Relaxed point defects in Ca2SeO (Pmmm)

Each is one defect in a periodic cell, named by the atoms that it adds and removes. Nearby atoms may have rearranged, and its site needn't be the most stable one. Unless it was free, the lattice is the bulk crystal's, which may come from another functional.

One interstitial Ca atom (Ca65O32Se32, charge +1, atomic moments summing to 0.4 μB), relaxed in r2SCAN:
129
Lattice="7.9622 -4.6042 0 -7.9622 -4.6042 0 0 0 -35.76" pbc="T T T"
Se -1.993 -6.898 -35.732
Se -1.992 -2.294 -35.736
Ca -5.976 -4.595 -34.351
O -7.94 -4.598 -33.443
O -4.014 -4.598 -33.44
O -0.015 -4.598 -33.424
O 3.989 -4.598 -33.425
Ca -0.043 -6.874 -33.225
Ca 4.018 -6.873 -33.228
Ca -0.043 -2.322 -33.226
Ca 4.018 -2.323 -33.228
Ca -1.996 -4.598 -32.154
Ca 1.987 -4.598 -32.234
Ca 5.97 -4.597 -32.154
O 1.988 -6.963 -32.044
O -1.994 -6.9 -32.007
O -1.994 -2.296 -32.007
O 1.988 -2.235 -32.043
Ca -5.97 -4.599 -31.627
Ca -1.993 -6.901 -29.665
Se -0.006 -4.6 -29.728
Se 3.982 -4.599 -29.729
Ca -1.992 -2.295 -29.665
Ca 1.988 -6.786 -29.623
Se -3.954 -4.599 -29.628
Se 7.931 -4.598 -29.631
Ca 1.988 -2.411 -29.624
O -1.992 -6.898 -27.399
O 1.988 -6.887 -27.391
O -1.993 -2.294 -27.398
O 1.989 -2.306 -27.391
Ca -5.974 -4.596 -27.158
Ca -1.992 -4.596 -27.145
Ca 1.989 -4.597 -27.079
Ca 5.968 -4.596 -27.146
Ca -3.975 -6.894 -26.142
Ca -0.01 -6.902 -26.142
Ca -3.976 -2.298 -26.142
Ca -0.01 -2.29 -26.143
O -0.001 -9.2 -25.97
O -3.985 -4.596 -25.969
O -0.012 -4.596 -25.963
O 3.989 -4.596 -25.963
Se -1.992 -6.9 -23.761
Se 1.988 -6.894 -23.763
Se -1.99 -2.296 -23.765
Se 1.988 -2.299 -23.767
Ca 0.003 -9.2 -23.675
Ca -3.987 -4.596 -23.674
Ca -0.007 -4.597 -23.669
Ca 3.984 -4.597 -23.669
Se -0.003 -9.199 -20.781
Ca -1.995 -6.897 -20.777
Ca 1.99 -6.896 -20.778
Se -3.983 -4.595 -20.784
Se -0.003 -4.598 -20.779
Se 3.981 -4.596 -20.78
Ca -1.993 -2.293 -20.779
Ca 1.989 -2.294 -20.782
Ca -0.002 -9.198 -17.862
Se -1.995 -6.899 -17.873
Se 1.99 -6.899 -17.873
Ca -3.984 -4.595 -17.865
Ca -0.002 -4.598 -17.86
Ca 3.978 -4.596 -17.863
Se -1.993 -2.293 -17.877
Se 1.988 -2.293 -17.879
Ca -1.985 -6.898 -14.951
Ca 1.98 -6.898 -14.955
Se -3.981 -4.597 -14.967
Se -0.005 -4.594 -14.964
Se 3.982 -4.597 -14.968
Se 7.957 -4.6 -14.968
Ca -1.989 -2.294 -14.952
Ca 1.983 -2.294 -14.952
Ca -0.004 -9.197 -12.061
Ca -3.985 -4.592 -12.058
Ca -0.004 -4.592 -12.059
Ca 3.977 -4.592 -12.058
Se -1.994 -6.896 -11.986
Se 1.985 -6.896 -11.987
Se -1.994 -2.291 -11.99
Se 1.986 -2.291 -11.99
O -0.003 -9.194 -9.778
O -3.99 -4.59 -9.776
O -0.002 -4.59 -9.775
O 3.972 -4.59 -9.774
Ca -3.992 -6.892 -9.587
Ca -0.002 -6.891 -9.587
Ca 3.971 -6.892 -9.588
Ca -0.002 -2.288 -9.589
Ca -5.978 -4.589 -8.581
Ca -1.997 -4.589 -8.596
Ca 1.984 -4.589 -8.577
Ca 5.967 -4.589 -8.597
O -1.997 -6.891 -8.355
O -1.997 -2.287 -8.355
O 1.984 -6.891 -8.343
O 1.984 -2.287 -8.344
Ca -1.996 -6.892 -6.092
Ca 1.984 -6.899 -6.07
Ca -1.996 -2.288 -6.092
Ca 1.985 -2.28 -6.071
Se -0.005 -9.195 -6.045
Se -3.99 -4.589 -6.044
Se 0.001 -4.59 -6.04
Se 3.969 -4.591 -6.04
O -1.998 -6.893 -3.762
O -1.997 -2.289 -3.762
O 1.983 -6.896 -3.734
Ca -1.978 -4.591 -3.653
Ca 5.945 -4.591 -3.652
O 1.982 -2.287 -3.734
Ca -5.98 -4.591 -3.563
Ca 1.983 -4.591 -3.584
Ca -0.019 -6.881 -2.584
Ca 3.985 -6.88 -2.585
Ca -0.019 -2.305 -2.584
Ca 3.985 -2.304 -2.586
O -3.927 -4.593 -2.383
O 7.894 -4.593 -2.381
O -0.012 -4.593 -2.33
O 3.979 -4.592 -2.33
Ca -3.589 -4.592 -0.217
Ca 7.558 -4.598 -0.214
Se 1.984 -6.886 -0.068
Se 1.984 -2.307 -0.069
Ca 0.036 -4.595 -0.023
Ca 3.935 -4.597 -0.024

O in place of one Ca atom (Ca63O33Se32, charge +2), relaxed in r2SCAN:
128
Lattice="7.9622 -4.6042 0 -7.9622 -4.6042 0 0 0 -35.76" pbc="T T T"
Ca 0.006 -9.2 -35.736
Se -1.987 -6.9 -35.718
Se 1.994 -6.9 -35.715
Ca -3.979 -4.596 -35.736
Ca 0.005 -4.6 -35.735
Ca 3.983 -4.599 -35.736
Se -1.986 -2.296 -35.718
Se 1.995 -2.297 -35.721
O 0.013 -9.198 -33.421
O -3.98 -4.594 -33.421
O 0.012 -4.597 -33.421
O 3.981 -4.596 -33.42
Ca -3.982 -6.897 -33.263
Ca 0.013 -6.897 -33.252
Ca 3.982 -6.897 -33.255
Ca 0.016 -2.293 -33.265
Ca -1.983 -4.595 -32.253
Ca 5.979 -4.594 -32.258
Ca -5.964 -4.594 -32.227
Ca 1.997 -4.594 -32.226
O -1.99 -6.898 -32.027
O 1.997 -6.896 -31.994
O -1.979 -2.291 -32.034
O 1.998 -2.292 -32.011
Ca -1.998 -6.904 -29.764
Ca -1.971 -2.287 -29.772
Se 0.008 -9.187 -29.666
Ca 1.99 -6.896 -29.73
Se -3.982 -4.579 -29.669
Se 0.008 -4.607 -29.677
Se 3.98 -4.608 -29.656
Ca 1.995 -2.289 -29.739
O -2.012 -6.904 -27.429
O -1.957 -2.291 -27.449
O 1.987 -2.288 -27.413
O 1.988 -6.89 -27.31
Ca -1.976 -4.602 -27.303
Ca 5.979 -4.593 -27.265
Ca -5.983 -4.587 -27.224
Ca 1.975 -4.595 -27.233
Ca -3.895 -2.294 -26.312
Ca 0.003 -2.284 -26.266
Ca 3.971 -2.303 -26.278
Ca -0.068 -6.9 -26.239
O -3.961 -4.595 -25.999
O -0.023 -4.584 -25.982
O 7.943 -4.599 -25.955
O 3.965 -4.613 -25.947
Se 1.933 -6.809 -23.944
Ca -3.919 -4.645 -23.806
Ca -0.073 -4.493 -23.751
Se -2.067 -2.275 -23.777
Se 2.007 -2.273 -23.769
Se -1.935 -6.87 -23.734
Ca 4.039 -4.499 -23.699
Ca 0.001 -0.062 -23.696
O 1.227 -7.485 -22.299
Ca -1.382 -7.131 -20.862
Ca -2.194 -2.212 -20.856
Se 2.262 -7.07 -20.823
Se -0.136 -4.518 -20.753
Ca 1.947 -2.456 -20.84
Se -4.223 -4.362 -20.744
Se 4.227 -4.215 -20.711
Se -0.034 -0.418 -20.667
Se -1.687 -6.869 -17.859
Ca -0.144 -4.319 -17.89
Ca 4.173 -4.286 -17.883
Ca -0.13 -0.312 -17.855
Ca -3.826 -4.881 -17.818
Se -2.291 -2.318 -17.834
Se 2.018 -2.309 -17.826
Se -7.92 -4.58 -15
Se -4.01 -4.587 -14.993
Se 0.038 -4.622 -15.008
Se 3.965 -4.623 -15.003
Ca -1.94 -6.907 -14.854
Ca -2.024 -2.301 -14.849
Ca 2.002 -2.316 -14.834
Ca 2.001 -6.894 -14.67
Se -1.981 -6.905 -11.976
Se -1.996 -2.304 -11.971
Se 1.992 -6.905 -11.894
Ca -3.973 -4.62 -11.936
Ca -0.007 -4.589 -11.938
Ca 3.993 -4.589 -11.938
Se 1.992 -2.304 -11.949
Ca -0.005 -0.015 -11.937
O -3.978 -4.606 -9.711
O -0.006 -4.603 -9.712
O 3.986 -4.603 -9.712
O 7.956 -4.606 -9.712
Ca -0.007 -6.906 -9.442
Ca -3.978 -2.302 -9.44
Ca -0.002 -2.303 -9.439
Ca 3.979 -2.303 -9.438
Ca -5.973 -4.603 -8.438
Ca -1.992 -4.604 -8.431
Ca 1.989 -4.606 -8.439
Ca 5.97 -4.604 -8.431
O -1.993 -6.906 -8.279
O 1.989 -6.906 -8.281
O -1.99 -2.302 -8.278
O 1.988 -2.302 -8.278
Ca 1.99 -6.905 -5.951
Se -3.982 -4.603 -6.003
Se 0 -4.603 -6.003
Se 3.98 -4.603 -6.003
Se 0 0 -6.002
Ca -1.991 -6.905 -5.948
Ca -1.991 -2.301 -5.947
Ca 1.99 -2.301 -5.949
O -1.989 -6.903 -3.668
O 1.993 -6.903 -3.668
O -1.989 -2.299 -3.668
O 1.992 -2.299 -3.668
Ca -5.969 -4.601 -3.468
Ca -1.988 -4.601 -3.467
Ca 1.993 -4.601 -3.468
Ca 5.974 -4.601 -3.467
Ca 0.003 -6.902 -2.451
Ca -3.979 -6.902 -2.449
Ca 3.983 -6.902 -2.45
Ca 0.002 -2.298 -2.449
O 0.003 -9.204 -2.275
O -3.978 -4.6 -2.275
O 0.003 -4.6 -2.275
O 3.983 -4.6 -2.275

O in place of one Ca atom (Ca63O33Se32, charge -2), loosely relaxed in r2SCAN:
128
Lattice="7.9622 -4.6042 0 -7.9622 -4.6042 0 0 0 -35.76" pbc="T T T"
Ca 0.014 -9.18 -35.752
Ca -3.967 -4.579 -35.751
Ca 0.014 -4.576 -35.75
Ca 3.997 -4.573 -35.75
O 0.016 -9.175 -33.474
O -3.966 -4.57 -33.472
O 0.016 -4.569 -33.472
O 3.997 -4.57 -33.471
Ca -3.965 -6.872 -33.238
Ca 0.016 -6.872 -33.242
Ca 3.998 -6.872 -33.239
Ca 0.015 -2.267 -33.234
Ca -5.957 -4.568 -32.207
Ca -1.975 -4.567 -32.21
Ca 2.006 -4.566 -32.21
Ca 5.989 -4.568 -32.206
O -1.974 -6.869 -32.081
O 2.006 -6.868 -32.085
O -1.976 -2.265 -32.075
O 2.007 -2.265 -32.074
Se 0.013 -9.169 -29.809
Se -3.967 -4.563 -29.806
Se 0.015 -4.56 -29.807
Se 4.003 -4.561 -29.805
Ca -1.972 -6.856 -29.718
Ca 2.001 -6.858 -29.725
Ca -1.971 -2.269 -29.709
Ca 2 -2.266 -29.706
O -1.974 -6.859 -27.491
O 2.007 -6.857 -27.507
O -1.965 -2.262 -27.471
O 2 -2.259 -27.467
Ca -5.965 -4.554 -27.188
Ca -1.967 -4.563 -27.15
Ca 2.007 -4.562 -27.155
Ca 5.998 -4.557 -27.19
Ca -3.958 -6.859 -26.184
Ca 0.026 -6.865 -26.181
Ca 3.989 -6.861 -26.197
O 0.013 -9.164 -26.054
O -3.98 -4.558 -26.056
Ca 0.012 -2.25 -26.148
O 4.018 -4.554 -26.045
O 0.023 -4.549 -26.031
Se 2.038 -6.84 -23.964
Se -1.998 -6.786 -23.942
Se 2.017 -2.287 -23.853
Se -1.974 -2.277 -23.842
Ca 0.048 -4.611 -23.668
Ca 4.028 -4.597 -23.69
Ca -4 -4.539 -23.696
Ca 0.06 -9.12 -23.627
O -0.368 -8.355 -21.63
Ca -1.789 -6.839 -20.887
Se -3.967 -4.79 -20.819
Se 4.182 -4.506 -20.817
Se -0.042 -4.422 -20.791
Ca 2.162 -2.476 -20.837
Ca -2.23 -2.441 -20.817
Se -0.011 -0.562 -20.543
Ca 0.04 -4.654 -17.965
Ca 3.984 -4.675 -17.977
Ca -4.017 -4.602 -17.974
Ca 0.041 -9.148 -17.789
Se -1.965 -6.925 -17.83
Se 1.997 -6.925 -17.771
Se -1.995 -2.347 -17.803
Se 1.997 -2.335 -17.822
Ca -1.975 -6.908 -14.984
Ca 2.014 -6.908 -14.968
Ca -1.982 -2.338 -14.979
Ca 2.008 -2.336 -14.981
Se -3.971 -4.64 -14.902
Se 0.014 -4.615 -14.899
Se 4.009 -4.61 -14.905
Se 0.014 -0.026 -14.855
Ca -7.943 -4.611 -12.02
Ca -3.97 -4.614 -12.038
Ca 0.019 -4.611 -12.033
Ca 3.998 -4.608 -12.037
Se -1.975 -6.913 -11.904
Se 2.01 -6.913 -11.9
Se -1.977 -2.311 -11.9
Se 2.006 -2.311 -11.902
O -7.942 -4.608 -9.71
O -3.961 -4.608 -9.718
O 0.02 -4.606 -9.714
O 4.006 -4.606 -9.717
Ca -3.959 -6.908 -9.549
Ca 0.021 -6.907 -9.544
Ca -3.961 -2.304 -9.55
Ca 0.022 -2.305 -9.541
Ca -5.949 -4.603 -8.532
Ca -1.972 -4.603 -8.535
Ca 2.014 -4.603 -8.538
Ca 5.992 -4.603 -8.53
O -1.971 -6.904 -8.297
O 2.012 -6.904 -8.296
O -1.971 -2.301 -8.298
O 2.013 -2.301 -8.297
Ca -1.974 -6.898 -6.021
Ca 2.006 -6.897 -6.022
Se -7.946 -4.595 -6.007
Se -3.963 -4.597 -6.008
Se 0.015 -4.597 -6.011
Se 3.995 -4.595 -6.01
Ca -1.974 -2.292 -6.022
Ca 2.005 -2.293 -6.021
O -1.972 -6.888 -3.712
O 2.009 -6.888 -3.713
O -1.972 -2.284 -3.713
O 2.009 -2.284 -3.712
Ca -5.953 -4.585 -3.524
Ca -1.972 -4.585 -3.522
Ca 2.008 -4.585 -3.523
Ca 5.99 -4.585 -3.523
Ca -3.963 -6.884 -2.492
Ca 0.019 -6.884 -2.493
Ca 4 -6.884 -2.494
Ca 0.018 -2.28 -2.494
O 0.018 -9.186 -2.319
O -3.963 -4.581 -2.318
O 0.018 -4.581 -2.317
O 3.999 -4.582 -2.318
Se -1.975 -6.879 -0.032
Se 2.011 -6.879 -0.033
Se -1.979 -2.276 -0.031
Se 2.003 -2.275 -0.029

O in place of one Ca atom (Ca63O33Se32, charge -4), loosely relaxed in r2SCAN:
128
Lattice="7.9622 -4.6042 0 -7.9622 -4.6042 0 0 0 -35.76" pbc="T T T"
Ca -3.894 -4.672 -35.752
Ca 4.069 -4.552 -35.746
Ca -7.869 -4.632 -35.604
Ca 0.103 -4.599 -35.591
O -3.769 -4.659 -33.618
O 4.172 -4.559 -33.608
Ca -3.797 -2.309 -33.509
O -0.059 -4.583 -33.392
O 7.871 -4.65 -33.415
Ca -0.1 -6.924 -33.166
Ca 3.799 -2.3 -33.092
O 2.187 -6.943 -32.885
Ca 0.045 -2.312 -32.895
O -2.165 -6.908 -32.054
Ca -2.071 -4.64 -32.127
Ca 5.887 -4.576 -32.133
O -2.07 -2.304 -31.991
O 1.964 -2.114 -31.896
Ca -6.211 -4.158 -31.712
Ca 1.74 -5.229 -31.616
O 0.456 -6.962 -31.011
Ca -1.32 -6.914 -29.83
Se 3.981 -4.532 -29.667
Ca -2.322 -2.298 -29.704
Ca 2.142 -2.288 -29.726
Se -3.961 -4.663 -29.641
Se -0.122 -4.198 -29.462
Se -0.134 -0.409 -29.422
O -1.939 -6.901 -27.352
Ca 1.988 -4.697 -27.404
Ca -5.973 -4.485 -27.419
O 2.091 -2.296 -27.403
Ca -2.065 -4.607 -27.297
Ca 5.893 -4.588 -27.291
O -2.208 -2.297 -27.333
O 1.951 -6.896 -27.06
Ca -0.026 -2.286 -26.719
Ca -3.986 -6.894 -26.299
Ca -0.038 -6.899 -26.151
Ca 3.922 -6.899 -26.094
O -0.036 -4.542 -25.975
O -0.04 -0.042 -25.967
O -4.009 -4.617 -25.908
O 3.95 -4.572 -25.909
Ca -0.011 -4.489 -23.826
Ca -0.009 -0.097 -23.82
Ca -4 -4.629 -23.738
Ca 3.963 -4.563 -23.738
Se -1.989 -6.898 -23.646
Se 1.96 -6.897 -23.6
Se -2.04 -2.295 -23.627
Se 2 -2.295 -23.633
Ca -1.974 -6.896 -20.821
Ca 1.975 -6.896 -20.801
Ca -1.996 -2.293 -20.807
Ca 1.984 -2.293 -20.798
Se -3.98 -4.603 -20.682
Se -0.007 -4.583 -20.702
Se 3.984 -4.59 -20.678
Se 7.954 -4.607 -20.704
Ca 0.004 -9.198 -17.878
Ca -3.982 -4.595 -17.858
Ca 0.003 -4.592 -17.878
Ca 3.981 -4.592 -17.857
Se -1.987 -6.897 -17.809
Se 1.991 -6.894 -17.805
Se -1.989 -2.292 -17.8
Se 1.99 -2.294 -17.794
Ca -1.996 -6.901 -14.929
Ca 2.002 -6.902 -14.932
Se -3.977 -4.602 -14.931
Se 0.002 -4.597 -14.938
Se 3.985 -4.6 -14.932
Ca -1.999 -2.299 -14.928
Ca 2.005 -2.298 -14.928
Se 0 -0.001 -14.935
Se -1.98 -6.908 -11.983
Se 1.996 -6.909 -11.985
Ca -3.972 -4.61 -12.022
Ca 0.006 -4.607 -12.02
Ca 3.989 -4.605 -12.022
Se -1.982 -2.304 -11.986
Se 1.993 -2.304 -11.988
Ca 0.006 -0.005 -12.02
O -7.946 -4.611 -9.785
O -3.965 -4.611 -9.788
O 0.016 -4.61 -9.785
O 3.997 -4.61 -9.788
Ca -3.964 -6.913 -9.525
Ca 0.019 -6.913 -9.532
Ca -3.961 -2.309 -9.53
Ca 0.02 -2.309 -9.525
Ca -5.952 -4.612 -8.518
Ca -1.973 -4.611 -8.519
Ca 2.01 -4.61 -8.518
Ca 5.989 -4.611 -8.518
O -1.97 -6.913 -8.39
O 2.01 -6.913 -8.395
O -1.972 -2.309 -8.385
O 2.009 -2.309 -8.38
Se -7.939 -4.611 -6.162
Se -3.959 -4.612 -6.165
Se 0.022 -4.609 -6.159
Se 4.002 -4.609 -6.166
Ca -1.966 -6.913 -6.028
Ca 2.011 -6.913 -6.034
Ca -1.969 -2.31 -6.021
Ca 2.009 -2.309 -6.011
O -1.919 -6.913 -3.828
O 2.048 -6.914 -3.846
O -1.908 -2.309 -3.819
O 2.048 -2.31 -3.803
Ca -5.911 -4.601 -3.457
Ca -1.892 -4.611 -3.471
Ca 2.053 -4.624 -3.453
Ca 6.071 -4.611 -3.472
Ca -3.9 -6.914 -2.511
Ca -3.908 -2.309 -2.492
Ca 0.076 -6.913 -2.443
O -7.888 -4.621 -2.371
O -3.898 -4.622 -2.442
O 0.074 -4.604 -2.373
O 4.068 -4.601 -2.439
Ca 0.075 -2.311 -2.434
Se 2.079 -6.913 -0.322
Se -1.882 -6.917 -0.217
Se -1.902 -2.319 -0.221
Se 2.063 -2.312 -0.155

O in place of one Ca atom (Ca63O33Se32, charge +1, atomic moments summing to 0.7 μB), loosely relaxed in r2SCAN:
128
Lattice="7.9622 -4.6042 0 -7.9622 -4.6042 0 0 0 -35.76" pbc="T T T"
Ca 0.028 -9.19 -35.725
Se -1.961 -6.888 -35.744
Se 2.021 -6.886 -35.748
Ca -3.953 -4.586 -35.725
Ca 0.028 -4.584 -35.725
Ca 4.009 -4.584 -35.725
Se -1.963 -2.284 -35.744
Se 2.019 -2.284 -35.74
O 0.032 -9.186 -33.429
O -3.948 -4.582 -33.429
O 0.032 -4.581 -33.431
O 4.013 -4.581 -33.43
Ca -3.948 -6.883 -33.231
Ca 0.032 -6.883 -33.239
Ca 4.015 -6.883 -33.239
Ca 0.034 -2.279 -33.232
Ca -5.938 -4.581 -32.212
Ca -1.957 -4.58 -32.211
Ca 2.023 -4.578 -32.214
Ca 6.004 -4.579 -32.213
O -1.958 -6.882 -32.03
O 2.024 -6.882 -32.043
O -1.958 -2.277 -32.031
O 2.023 -2.277 -32.022
Se 0.031 -9.181 -29.719
Ca -1.96 -6.883 -29.73
Ca 2.019 -6.877 -29.747
Se -3.95 -4.578 -29.72
Se 0.029 -4.582 -29.731
Se 4.012 -4.578 -29.718
Ca -1.95 -2.271 -29.732
Ca 2.017 -2.277 -29.718
O 2.015 -6.876 -27.478
O -1.953 -6.876 -27.429
O -1.929 -2.268 -27.435
O 2.011 -2.271 -27.41
Ca -1.943 -4.571 -27.255
Ca -5.95 -4.57 -27.231
Ca 2.013 -4.575 -27.224
Ca 6.029 -4.573 -27.231
Ca 4.019 -6.867 -26.3
Ca -3.942 -6.88 -26.249
Ca 0.044 -6.876 -26.245
Ca 0.027 -2.263 -26.181
O 0.036 -9.173 -25.95
O -3.94 -4.58 -26.028
O 0.016 -4.568 -25.995
O 4.035 -4.562 -26.024
Se 2.068 -6.823 -24.018
Ca 4.01 -4.596 -23.769
Ca -3.976 -4.536 -23.812
Se -1.981 -2.293 -23.78
Se 2.019 -2.277 -23.759
Ca 0.13 -9.096 -23.66
Se -1.984 -6.871 -23.736
Ca 0.028 -4.625 -23.742
O 0.712 -7.618 -21.537
Ca -1.504 -7.192 -20.882
Ca 1.893 -2.502 -20.881
Ca -2.314 -2.323 -20.912
Se -0.255 -4.531 -20.702
Se 4.08 -4.372 -20.725
Se -4.444 -4.297 -20.683
Se -0.187 -0.618 -20.586
Se 1.933 -7.028 -20.468
Se -1.766 -6.908 -17.861
Ca -3.891 -4.88 -17.866
Ca -0.189 -4.343 -17.912
Ca 4.113 -4.346 -17.917
Se -2.336 -2.339 -17.799
Se 1.986 -2.34 -17.814
Ca -0.157 -0.318 -17.848
Se 0.016 -9.191 -14.98
Se 0.014 -4.65 -15.006
Se -4.033 -4.604 -14.988
Se 3.943 -4.64 -14.994
Ca -1.976 -6.925 -14.895
Ca -2.052 -2.322 -14.878
Ca 1.982 -2.335 -14.868
Ca 1.983 -6.911 -14.716
Se -1.992 -6.914 -11.984
Ca -3.981 -4.627 -11.963
Ca -0.01 -4.599 -11.965
Ca 3.984 -4.598 -11.964
Se -1.998 -2.31 -11.975
Se 1.987 -2.311 -11.951
Ca -0.009 -0.02 -11.961
Se 1.988 -6.912 -11.908
O -3.974 -4.611 -9.731
O -0.003 -4.608 -9.731
O 3.99 -4.608 -9.73
O -0.002 -0.006 -9.729
Ca 0.002 -6.911 -9.466
Ca -3.973 -2.307 -9.467
Ca 0.006 -2.307 -9.465
Ca 3.986 -2.307 -9.465
Ca -5.967 -4.605 -8.458
Ca -1.987 -4.606 -8.451
Ca 1.995 -4.608 -8.46
Ca 5.976 -4.606 -8.451
O -1.986 -6.908 -8.301
O 1.996 -6.908 -8.3
O -1.984 -2.304 -8.3
O 1.996 -2.304 -8.3
Ca -1.981 -6.901 -5.964
Ca 2.001 -6.901 -5.967
Se -7.951 -4.6 -6.019
Se -3.971 -4.6 -6.017
Se 0.01 -4.598 -6.02
Se 3.991 -4.599 -6.019
Ca -1.98 -2.297 -5.964
Ca 2.001 -2.297 -5.965
O -1.964 -6.894 -3.685
O 2.017 -6.894 -3.687
O -1.965 -2.29 -3.684
O 2.017 -2.29 -3.685
Ca -5.941 -4.591 -3.474
Ca -1.96 -4.592 -3.473
Ca 2.021 -4.592 -3.474
Ca 6.003 -4.591 -3.473
Ca 0.03 -6.891 -2.45
Ca -3.952 -6.891 -2.449
Ca -3.953 -2.287 -2.449
Ca 0.029 -2.287 -2.449
O -7.932 -4.589 -2.29
O -3.952 -4.589 -2.29
O 0.03 -4.589 -2.29
O 4.01 -4.589 -2.29

O in place of one Ca atom (Ca63O33Se32, charge -1, atomic moments summing to 0.7 μB), relaxed in r2SCAN:
128
Lattice="7.9622 -4.6042 0 -7.9622 -4.6042 0 0 0 -35.76" pbc="T T T"
Ca 0.015 -9.182 -35.756
Ca -3.968 -4.576 -35.755
Ca 0.014 -4.576 -35.756
Ca 3.997 -4.578 -35.755
O 0.017 -9.179 -33.467
O -3.963 -4.574 -33.466
O 0.018 -4.573 -33.467
O 3.999 -4.574 -33.466
Ca -3.963 -6.876 -33.251
Ca 0.017 -6.876 -33.254
Ca 4 -6.876 -33.255
Ca 0.018 -2.271 -33.247
Ca -5.954 -4.574 -32.222
Ca -1.972 -4.573 -32.223
Ca 2.008 -4.572 -32.224
Ca 5.99 -4.573 -32.221
O -1.973 -6.874 -32.071
O 2.009 -6.874 -32.079
O -1.974 -2.271 -32.066
O 2.009 -2.271 -32.066
Se 0.015 -9.175 -29.776
Se -3.965 -4.571 -29.774
Se 0.016 -4.569 -29.775
Se 4 -4.571 -29.774
Ca -1.974 -6.869 -29.736
Ca 2.004 -6.869 -29.746
Ca -1.972 -2.273 -29.728
Ca 2.002 -2.272 -29.727
O -1.976 -6.873 -27.479
O 2.009 -6.87 -27.502
O -1.969 -2.272 -27.462
O 2.003 -2.27 -27.459
Ca -5.961 -4.568 -27.217
Ca -1.973 -4.574 -27.201
Ca 2.008 -4.573 -27.197
Ca 5.994 -4.57 -27.219
Ca -3.959 -6.876 -26.206
Ca 0.028 -6.874 -26.227
Ca 3.984 -6.876 -26.222
Ca 0.012 -2.271 -26.189
O 0.013 -9.179 -26.041
O -3.973 -4.575 -26.043
O 0.015 -4.567 -26.033
O 4.013 -4.572 -26.038
Se 2.019 -6.868 -23.945
Se -2.001 -6.829 -23.895
Se -1.955 -2.283 -23.797
Se 1.999 -2.303 -23.809
Ca 0.048 -9.124 -23.715
Ca -4.011 -4.553 -23.731
Ca 0.041 -4.631 -23.714
Ca 4.013 -4.629 -23.726
O -0.231 -8.373 -21.596
Ca -1.782 -6.853 -20.899
Ca 2.175 -2.609 -20.875
Se -4.04 -4.825 -20.811
Se 4.273 -4.532 -20.806
Se -0.096 -4.446 -20.797
Ca -2.247 -2.498 -20.839
Se 0.167 -0.457 -20.469
Ca 3.984 -4.666 -17.938
Ca -4.039 -4.596 -17.935
Ca 0.024 -4.646 -17.927
Se -1.99 -2.303 -17.857
Se 1.967 -2.3 -17.892
Se -1.984 -6.904 -17.846
Se 2.001 -6.912 -17.764
Ca 0.013 -9.086 -17.67
Ca 1.997 -2.32 -14.964
Ca -1.991 -6.879 -14.946
Ca 2.005 -6.879 -14.936
Se -3.975 -4.618 -14.935
Se -0.006 -4.587 -14.918
Se 4.006 -4.589 -14.937
Ca -1.992 -2.32 -14.949
Se -0.009 -0.009 -14.846
Ca -7.952 -4.601 -12
Ca -3.968 -4.597 -12.027
Ca 0.011 -4.593 -12.022
Ca 4.003 -4.597 -12.027
Se -1.97 -6.897 -11.931
Se 1.999 -6.898 -11.925
Se -1.975 -2.299 -11.926
Se 2.009 -2.3 -11.933
O -7.943 -4.595 -9.719
O -3.967 -4.595 -9.732
O 0.019 -4.595 -9.728
O 4.003 -4.594 -9.732
Ca -3.961 -6.896 -9.542
Ca 0.018 -6.894 -9.53
Ca -3.958 -2.292 -9.543
Ca 0.02 -2.294 -9.53
Ca -5.95 -4.593 -8.524
Ca -1.975 -4.593 -8.533
Ca 2.014 -4.593 -8.532
Ca 5.989 -4.594 -8.525
O -1.974 -6.894 -8.299
O 2.012 -6.894 -8.302
O -1.972 -2.292 -8.297
O 2.011 -2.292 -8.299
Se 0.015 -9.196 -6.014
Ca -1.974 -6.889 -6.011
Ca 2.005 -6.889 -6.014
Se -3.964 -4.59 -6.016
Se 0.015 -4.586 -6.02
Se 3.999 -4.587 -6.016
Ca -1.977 -2.287 -6.009
Ca 2.006 -2.288 -6.01
O -1.972 -6.885 -3.707
O 2.01 -6.886 -3.709
O -1.973 -2.282 -3.706
O 2.009 -2.282 -3.707
Ca -5.953 -4.583 -3.515
Ca -1.971 -4.583 -3.514
Ca 2.01 -4.583 -3.515
Ca 5.991 -4.583 -3.515
Ca -3.962 -6.884 -2.487
Ca 0.02 -6.884 -2.488
Ca 3.999 -6.884 -2.485
Ca 0.019 -2.279 -2.487
O 0.019 -9.186 -2.312
O -3.963 -4.582 -2.312
O 0.019 -4.581 -2.313
O 4 -4.581 -2.312
Se -1.973 -6.88 -0.022
Se 2 -6.876 -0.019
Se -1.97 -2.279 -0.018
Se 2.004 -2.277 -0.019
